Relaxed structures from a DFT study of Mg on Ga's site at the perfect basal screw dislocation in GaN (P63mc)

They can include metastable forms and reference structures, such as a clean host or a free molecule. Learned potentials proposed many of the starting structures, and made any amorphous part.

The defect in the dipole's cell (Ga287MgN288, charge -1), relaxed in r2SCAN:
576
Lattice="16.6421 -15.5336 1.5917 16.5744 15.5336 -1.592 0 0 12.7345" pbc="T T T"
N 23.267 7.441 -0.685
Ga 10.365 8.084 -0.627
N 12.206 7.448 -0.475
Ga 21.434 8.087 -0.514
N 21.434 10.044 -0.494
Ga 12.208 10.669 -0.488
N 21.425 4.878 -0.404
Ga 12.219 5.499 -0.417
N 17.736 7.458 -0.406
Ga 15.897 8.092 -0.398
N 15.898 10.04 -0.401
Ga 17.737 10.68 -0.397
N 15.902 4.865 -0.313
Ga 17.74 5.508 -0.322
N 17.734 12.63 -0.322
Ga 15.893 13.268 -0.299
N 12.203 2.261 -0.183
Ga 21.402 2.925 -0.245
N 17.719 2.275 -0.132
Ga 15.89 2.915 -0.143
N 15.926 -0.317 0.139
Ga 17.756 0.329 0.115
N 21.442 -0.321 0.206
Ga 12.24 0.315 0.182
N 3.863 2.275 0.207
Ga 29.746 2.904 0.165
N 17.769 -2.903 0.324
Ga 15.93 -2.268 0.3
Ga 23.253 0.357 0.275
N 12.246 -2.919 0.39
Ga 21.464 -2.268 0.418
N 10.429 -0.326 0.378
N 25.935 2.224 0.421
Ga 10.412 -2.273 0.534
N 23.298 -2.894 0.627
Ga 7.61 2.902 0.56
N 7.614 4.851 0.61
Ga 26.056 5.498 0.625
N 10.404 -5.5 0.655
Ga 23.31 -4.845 0.653
N 27.011 -5.502 0.938
Ga 6.699 -4.849 0.94
Ga 24.2 8.085 0.888
N 6.689 -2.892 0.965
Ga 24.213 2.89 1.044
N 24.216 4.854 0.991
Ga 9.444 5.489 0.964
N 9.431 7.441 0.951
Ga 27.019 -2.262 1.057
N 20.498 7.462 1.093
Ga 13.133 8.087 1.125
N 13.137 10.033 1.11
Ga 20.504 10.678 1.114
N 28.852 -2.924 1.203
Ga 4.852 -2.272 1.175
N 27.04 -0.328 1.211
N 9.393 2.246 1.243
N 13.146 4.858 1.199
Ga 20.503 5.511 1.19
N 14.974 7.452 1.194
Ga 18.661 8.095 1.178
N 18.662 10.045 1.187
Ga 14.973 10.677 1.191
Ga 6.644 0.348 1.318
N 18.662 4.873 1.276
Ga 14.981 5.503 1.266
N 14.973 12.624 1.277
Ga 18.656 13.268 1.277
N 4.838 -0.32 1.391
Ga 28.847 0.322 1.406
N 20.465 2.276 1.392
Ga 13.134 2.911 1.399
Ga 18.646 2.922 1.437
N 32.539 -0.319 1.456
Ga 1.147 0.329 1.481
N 14.966 2.27 1.463
N 15.021 -13.263 1.728
N 18.684 -0.315 1.732
Ga 14.999 0.321 1.713
Ga 20.511 0.34 1.749
Ga 18.68 -12.612 1.75
N 13.175 -0.324 1.789
N 28.811 2.267 1.764
Ga 4.795 2.925 1.839
N 18.701 -10.661 1.91
Ga 15.014 -10.034 1.919
N 15.009 -2.908 1.907
Ga 18.694 -2.265 1.908
Ga 26.969 2.906 1.929
N 13.188 -10.675 1.987
Ga 20.535 -10.021 1.997
N 15.014 -8.079 1.993
Ga 18.696 -7.439 2.007
N 18.699 -5.488 1.999
Ga 15.01 -4.859 1.994
N 20.53 -2.903 2.011
Ga 13.17 -2.274 1.955
N 24.287 -0.315 2.022
Ga 9.445 0.316 1.961
N 6.591 2.241 2.024
N 20.536 -8.073 2.094
Ga 13.17 -7.446 2.061
N 13.174 -5.494 2.078
Ga 20.54 -4.853 2.071
N 9.457 -8.07 2.248
N 9.462 -2.907 2.167
Ga 24.248 -2.252 2.23
N 26.994 4.855 2.188
Ga 6.664 5.489 2.191
Ga 24.236 -7.447 2.3
N 24.242 -5.495 2.267
Ga 9.472 -4.863 2.259
N 7.63 -5.489 2.51
Ga 26.08 -4.853 2.516
Ga 7.64 -2.259 2.547
N 23.265 7.445 2.502
N 26.07 -2.908 2.608
N 10.388 4.849 2.596
Ga 23.274 5.485 2.586
Ga 10.365 8.084 2.556
N 12.206 7.448 2.709
Ga 21.432 8.09 2.671
N 21.433 10.045 2.69
Ga 12.208 10.672 2.695
N 3.921 -2.902 2.766
Ga 29.775 -2.267 2.819
N 7.687 -0.314 2.758
Ga 26.05 0.339 2.796
N 23.188 2.24 2.774
Ga 10.377 2.906 2.833
N 21.426 4.877 2.782
Ga 12.219 5.5 2.767
N 17.736 7.458 2.777
Ga 15.897 8.092 2.785
N 15.898 10.041 2.782
Ga 17.737 10.681 2.787
Ga 21.402 2.925 2.947
N 15.903 4.865 2.871
Ga 17.741 5.508 2.862
N 17.733 12.631 2.861
Ga 15.892 13.268 2.885
N 2.078 -0.316 3.047
N 29.784 -0.321 2.987
Ga 3.901 0.339 3.032
N 12.203 2.261 3.001
Ga 15.892 2.915 3.04
Ga 31.606 0.325 3.063
N 17.721 2.275 3.051
N 17.765 -13.259 3.322
Ga 15.93 -12.618 3.328
N 15.927 -0.318 3.322
Ga 17.757 0.329 3.298
N 21.442 -0.321 3.39
Ga 12.24 0.315 3.365
N 3.864 2.275 3.391
Ga 29.74 2.913 3.364
N 15.944 -10.667 3.498
Ga 17.775 -10.025 3.508
N 17.769 -2.903 3.508
Ga 15.93 -2.268 3.483
Ga 23.253 0.351 3.466
N 26.001 2.254 3.547
N 21.465 -10.658 3.59
Ga 12.25 -10.04 3.596
N 17.775 -8.074 3.593
Ga 15.933 -7.443 3.584
N 15.936 -5.492 3.587
Ga 17.774 -4.853 3.582
N 12.246 -2.917 3.575
Ga 21.463 -2.269 3.602
N 10.429 -0.326 3.562
N 12.241 -8.082 3.66
Ga 21.467 -7.442 3.701
N 21.47 -5.491 3.68
Ga 12.244 -4.866 3.674
Ga 10.412 -2.272 3.717
Ga 7.61 2.902 3.744
Ga 10.398 -7.45 3.816
N 10.405 -5.494 3.841
Ga 23.31 -4.847 3.837
N 23.297 -2.896 3.811
N 7.614 4.851 3.793
Ga 26.053 5.487 3.814
N 23.303 -8.092 3.871
N 27.012 -5.501 4.122
Ga 6.7 -4.85 4.124
N 6.689 -2.893 4.15
Ga 9.444 5.49 4.147
N 9.431 7.441 4.134
Ga 24.202 8.081 4.071
Ga 27.017 -2.26 4.239
Ga 24.224 2.9 4.228
N 24.22 4.854 4.172
N 20.498 7.461 4.277
Ga 13.133 8.088 4.308
N 13.136 10.034 4.292
Ga 20.503 10.678 4.298
N 28.852 -2.917 4.385
Ga 4.853 -2.272 4.359
N 27.035 -0.32 4.387
N 9.393 2.247 4.427
N 13.146 4.858 4.382
Ga 14.981 5.503 4.449
Ga 20.503 5.511 4.374
N 14.973 7.453 4.377
Ga 18.661 8.095 4.362
N 18.662 10.045 4.37
Ga 14.973 10.677 4.375
Ga 6.645 0.348 4.501
N 18.662 4.873 4.46
N 14.973 12.625 4.461
Ga 18.656 13.268 4.461
N 4.838 -0.32 4.574
N 32.537 -0.317 4.638
Ga 28.845 0.322 4.591
N 14.966 2.27 4.646
N 20.465 2.275 4.579
Ga 13.134 2.911 4.583
Ga 18.646 2.921 4.622
Ga 1.146 0.329 4.664
N 15.005 -13.261 4.903
Ga 18.682 -12.612 4.934
N 18.683 -0.316 4.916
Ga 15 0.321 4.896
Ga 20.51 0.34 4.934
N 13.175 -0.323 4.973
N 28.82 2.266 4.951
Ga 4.797 2.926 5.022
N 18.702 -10.661 5.094
Ga 15.015 -10.032 5.101
N 15.009 -2.909 5.091
Ga 13.17 -2.273 5.139
Ga 18.693 -2.265 5.092
Ga 9.445 0.317 5.145
Ga 26.99 2.91 5.123
N 13.183 -10.672 5.168
Ga 20.536 -10.021 5.181
N 15.011 -8.079 5.176
Ga 13.168 -7.45 5.243
Ga 18.696 -7.438 5.191
N 18.699 -5.488 5.182
Ga 15.01 -4.86 5.177
N 20.529 -2.903 5.194
N 24.289 -0.313 5.204
N 6.592 2.241 5.207
N 20.536 -8.073 5.278
N 13.173 -5.498 5.26
Ga 20.54 -4.854 5.255
N 9.464 -8.089 5.423
Ga 9.472 -4.859 5.444
N 9.462 -2.906 5.351
Ga 24.248 -2.253 5.413
N 27 4.856 5.368
Ga 6.665 5.489 5.375
Ga 24.237 -7.448 5.484
N 24.243 -5.496 5.45
N 7.633 -5.493 5.694
Ga 26.08 -4.853 5.7
Ga 7.639 -2.258 5.731
N 23.267 7.442 5.685
Ga 10.365 8.085 5.74
N 26.07 -2.907 5.79
N 10.388 4.849 5.78
Ga 23.276 5.482 5.775
N 7.687 -0.313 5.942
N 12.205 7.449 5.892
Ga 21.433 8.089 5.854
N 21.434 10.044 5.873
Ga 12.208 10.671 5.879
N 3.92 -2.902 5.95
Ga 29.774 -2.267 6.004
Ga 26.054 0.33 5.989
N 23.201 2.241 5.954
Ga 10.377 2.906 6.016
N 21.429 4.876 5.965
Ga 12.219 5.5 5.95
Ga 17.74 5.508 6.045
N 17.735 7.459 5.961
Ga 15.896 8.092 5.969
N 15.898 10.041 5.965
Ga 17.737 10.681 5.971
N 17.734 12.631 6.044
Ga 21.408 2.923 6.131
N 15.902 4.865 6.054
Ga 15.893 13.268 6.069
N 2.079 -0.316 6.229
N 29.782 -0.322 6.169
Ga 3.901 0.339 6.215
Ga 31.605 0.324 6.248
N 12.203 2.261 6.184
N 17.719 2.274 6.233
Ga 15.89 2.915 6.223
N 17.76 -13.258 6.502
Ga 15.925 -12.618 6.509
N 15.926 -0.318 6.505
Ga 12.24 0.316 6.549
Ga 17.756 0.328 6.482
N 21.441 -0.321 6.572
N 3.865 2.275 6.573
Ga 29.745 2.913 6.557
N 15.942 -10.667 6.68
Ga 17.774 -10.025 6.691
N 17.768 -2.903 6.691
Ga 15.93 -2.268 6.667
N 10.429 -0.325 6.746
Ga 23.254 0.347 6.653
N 26.01 2.248 6.695
N 21.466 -10.657 6.774
Ga 12.254 -10.035 6.785
N 12.242 -8.081 6.844
N 17.774 -8.074 6.776
Ga 15.932 -7.443 6.767
N 15.936 -5.492 6.77
Ga 17.774 -4.853 6.765
N 12.245 -2.919 6.758
Ga 21.463 -2.27 6.785
Ga 21.467 -7.442 6.884
N 21.47 -5.492 6.863
Ga 12.244 -4.868 6.857
Ga 10.412 -2.271 6.901
Ga 7.61 2.902 6.928
Ga 10.399 -7.455 6.999
N 10.404 -5.499 7.023
Ga 23.309 -4.849 7.02
N 23.296 -2.9 6.991
N 7.614 4.851 6.977
Ga 26.056 5.484 7.006
N 23.304 -8.091 7.054
N 27.011 -5.5 7.306
Ga 6.7 -4.851 7.308
N 6.689 -2.894 7.333
Ga 9.444 5.49 7.331
N 9.431 7.441 7.318
Ga 24.203 8.08 7.256
Ga 27.017 -2.263 7.426
Ga 24.234 2.889 7.423
N 24.224 4.847 7.356
Ga 4.853 -2.272 7.542
N 20.498 7.461 7.46
Ga 13.133 8.088 7.492
Ga 18.66 8.095 7.546
N 13.136 10.034 7.476
Ga 20.503 10.678 7.481
N 28.852 -2.92 7.568
N 27.032 -0.327 7.574
N 9.393 2.247 7.611
N 13.145 4.858 7.566
N 18.661 4.873 7.643
Ga 14.981 5.503 7.633
Ga 20.502 5.511 7.557
N 14.973 7.453 7.56
N 18.662 10.045 7.554
Ga 14.973 10.677 7.559
N 14.974 12.623 7.644
Ga 18.656 13.268 7.644
Ga 6.644 0.349 7.685
N 4.838 -0.32 7.758
N 32.538 -0.318 7.82
Ga 1.147 0.329 7.847
Ga 28.843 0.322 7.78
N 14.965 2.27 7.83
N 20.46 2.275 7.757
Ga 13.134 2.911 7.766
Ga 18.643 2.921 7.803
N 15.008 -13.261 8.085
Ga 18.683 -12.611 8.114
N 18.683 -0.316 8.099
Ga 14.999 0.321 8.08
Ga 20.51 0.34 8.117
N 28.822 2.264 8.133
N 13.175 -0.324 8.156
Ga 4.795 2.925 8.206
N 18.702 -10.66 8.276
Ga 15.016 -10.031 8.286
N 15.009 -2.909 8.274
Ga 13.17 -2.274 8.323
Ga 18.693 -2.265 8.275
Ga 9.445 0.317 8.329
Ga 26.985 2.898 8.316
N 13.185 -10.671 8.352
Ga 20.536 -10.021 8.364
N 15.011 -8.078 8.359
Ga 13.168 -7.45 8.429
Ga 18.696 -7.438 8.374
N 13.173 -5.498 8.443
N 18.699 -5.488 8.366
Ga 15.01 -4.86 8.361
Ga 20.54 -4.854 8.438
N 20.529 -2.903 8.378
N 24.274 -0.325 8.377
N 6.591 2.241 8.391
N 20.537 -8.073 8.461
N 9.462 -2.906 8.534
N 9.465 -8.091 8.604
N 24.242 -5.495 8.635
Ga 9.472 -4.859 8.627
Ga 24.244 -2.257 8.595
N 27.001 4.851 8.555
Ga 6.664 5.489 8.559
Ga 24.237 -7.447 8.668
N 7.633 -5.494 8.877
Ga 26.08 -4.851 8.885
Ga 7.639 -2.258 8.914
N 23.266 7.441 8.867
Ga 10.365 8.084 8.924
N 26.069 -2.906 8.977
N 10.388 4.849 8.964
Ga 23.278 5.481 8.959
Ga 21.432 8.088 9.037
N 3.92 -2.902 9.133
N 7.687 -0.313 9.125
N 23.174 2.237 9.127
N 21.426 4.878 9.147
Ga 12.219 5.499 9.134
N 12.205 7.448 9.076
N 17.735 7.458 9.144
N 15.898 10.04 9.149
N 21.434 10.043 9.056
Ga 12.207 10.673 9.062
Ga 29.776 -2.268 9.188
Ga 26.04 0.334 9.17
Ga 10.377 2.906 9.2
N 15.902 4.865 9.238
Ga 17.739 5.508 9.228
Ga 15.896 8.091 9.152
Ga 17.736 10.681 9.154
N 17.733 12.631 9.228
N 29.787 -0.329 9.349
Ga 21.395 2.925 9.312
Ga 15.892 13.268 9.252
N 2.078 -0.316 9.414
Ga 3.9 0.339 9.399
Ga 31.605 0.327 9.43
N 12.203 2.261 9.368
N 17.718 2.275 9.417
Ga 15.89 2.915 9.407
N 17.768 -13.258 9.682
Ga 15.935 -12.616 9.689
N 15.926 -0.318 9.689
Ga 12.24 0.315 9.733
Ga 17.756 0.329 9.666
Ga 29.758 2.907 9.748
N 21.439 -0.321 9.757
Ga 23.251 0.351 9.827
N 25.957 2.201 9.808
N 3.864 2.274 9.757
N 15.944 -10.665 9.862
Ga 17.775 -10.024 9.875
Ga 17.774 -4.853 9.949
N 12.246 -2.917 9.941
N 17.769 -2.903 9.875
Ga 15.93 -2.268 9.85
N 10.429 -0.326 9.929
N 21.465 -10.658 9.958
Ga 12.254 -10.039 9.975
N 12.242 -8.081 10.027
N 17.775 -8.074 9.959
Ga 15.933 -7.443 9.951
N 15.936 -5.491 9.954
N 21.47 -5.491 10.047
Ga 12.245 -4.867 10.04
Ga 21.463 -2.269 9.97
Ga 21.467 -7.442 10.068
Ga 10.412 -2.272 10.085
Ga 7.609 2.902 10.111
N 23.303 -8.092 10.238
Ga 10.399 -7.452 10.182
N 10.405 -5.496 10.204
Ga 23.31 -4.847 10.205
N 23.297 -2.897 10.179
N 7.614 4.851 10.161
Ga 26.063 5.493 10.205
Ga 24.202 8.084 10.437
N 27.011 -5.502 10.489
Ga 6.7 -4.851 10.491
N 6.689 -2.893 10.516
N 24.223 4.844 10.536
Ga 9.444 5.489 10.515
N 9.431 7.44 10.501
Ga 27.02 -2.249 10.614
Ga 24.244 2.886 10.569
N 20.498 7.462 10.643
Ga 4.853 -2.272 10.726
N 13.146 4.858 10.75
Ga 20.501 5.512 10.741
N 14.973 7.452 10.744
Ga 13.133 8.087 10.675
Ga 18.66 8.095 10.729
N 13.136 10.033 10.66
N 18.662 10.045 10.737
Ga 14.973 10.676 10.742
Ga 20.503 10.677 10.665
N 28.852 -2.919 10.753
N 27.038 -0.314 10.767
N 9.392 2.246 10.794
N 18.66 4.873 10.826
Ga 14.981 5.503 10.816
N 14.975 12.621 10.828
Ga 18.656 13.268 10.828
N 4.838 -0.32 10.941
Ga 6.644 0.348 10.869
N 20.456 2.275 10.942
N 32.536 -0.318 11.006
Ga 1.145 0.329 11.031
Ga 28.858 0.337 10.963
N 14.966 2.27 11.014
Ga 13.134 2.911 10.95
Ga 18.641 2.922 10.987
N 15.029 -13.261 11.258
Ga 18.681 -12.612 11.3
N 13.175 -0.324 11.34
N 18.682 -0.316 11.283
Ga 14.999 0.321 11.263
Ga 20.509 0.34 11.3
N 28.898 2.237 11.303
Ga 4.795 2.925 11.389
N 13.186 -10.668 11.539
N 18.701 -10.661 11.46
Ga 15.013 -10.031 11.471
Ga 20.535 -10.021 11.548
N 15.014 -8.077 11.542
N 18.699 -5.488 11.55
Ga 15.01 -4.859 11.544
N 15.009 -2.908 11.458
Ga 13.17 -2.275 11.507
Ga 18.693 -2.265 11.459
Ga 9.445 0.316 11.512
Mg 26.992 2.911 11.49
N 20.536 -8.073 11.645
Ga 13.171 -7.447 11.612
Ga 18.696 -7.438 11.559
N 13.174 -5.494 11.625
Ga 20.54 -4.853 11.622
N 20.529 -2.903 11.562
N 24.288 -0.312 11.566
N 6.591 2.241 11.575
N 9.462 -2.908 11.718
Ga 6.664 5.489 11.742
N 9.459 -8.075 11.781
N 24.242 -5.496 11.819
Ga 9.472 -4.863 11.812
Ga 24.25 -2.248 11.78
N 26.996 4.939 11.759
Ga 24.236 -7.448 11.852
N 7.631 -5.49 12.061
Ga 26.08 -4.852 12.067
Ga 7.64 -2.259 12.098
N 10.388 4.849 12.147
Ga 23.278 5.477 12.14
N 26.07 -2.908 12.159
N 3.92 -2.902 12.317
N 7.687 -0.313 12.308
N 23.183 2.24 12.306
Ga 29.776 -2.271 12.373
Ga 26.05 0.355 12.37
Ga 10.377 2.906 12.384
N 29.789 -0.336 12.545
N 2.078 -0.316 12.597
Ga 3.9 0.339 12.582
Ga 31.604 0.325 12.617
N 17.764 -13.259 12.87
Ga 15.927 -12.621 12.877
N 15.943 -10.668 13.048
N 21.465 -10.658 13.141
Ga 17.774 -10.026 13.059
N 17.775 -8.075 13.143
Ga 15.932 -7.443 13.135
N 15.936 -5.491 13.138
Ga 17.773 -4.853 13.133
Ga 12.24 -10.029 13.161
N 12.252 -8.065 13.211
N 21.471 -5.49 13.23
Ga 12.243 -4.871 13.224
Ga 21.467 -7.441 13.251
N 23.303 -8.092 13.422
Ga 10.399 -7.464 13.367
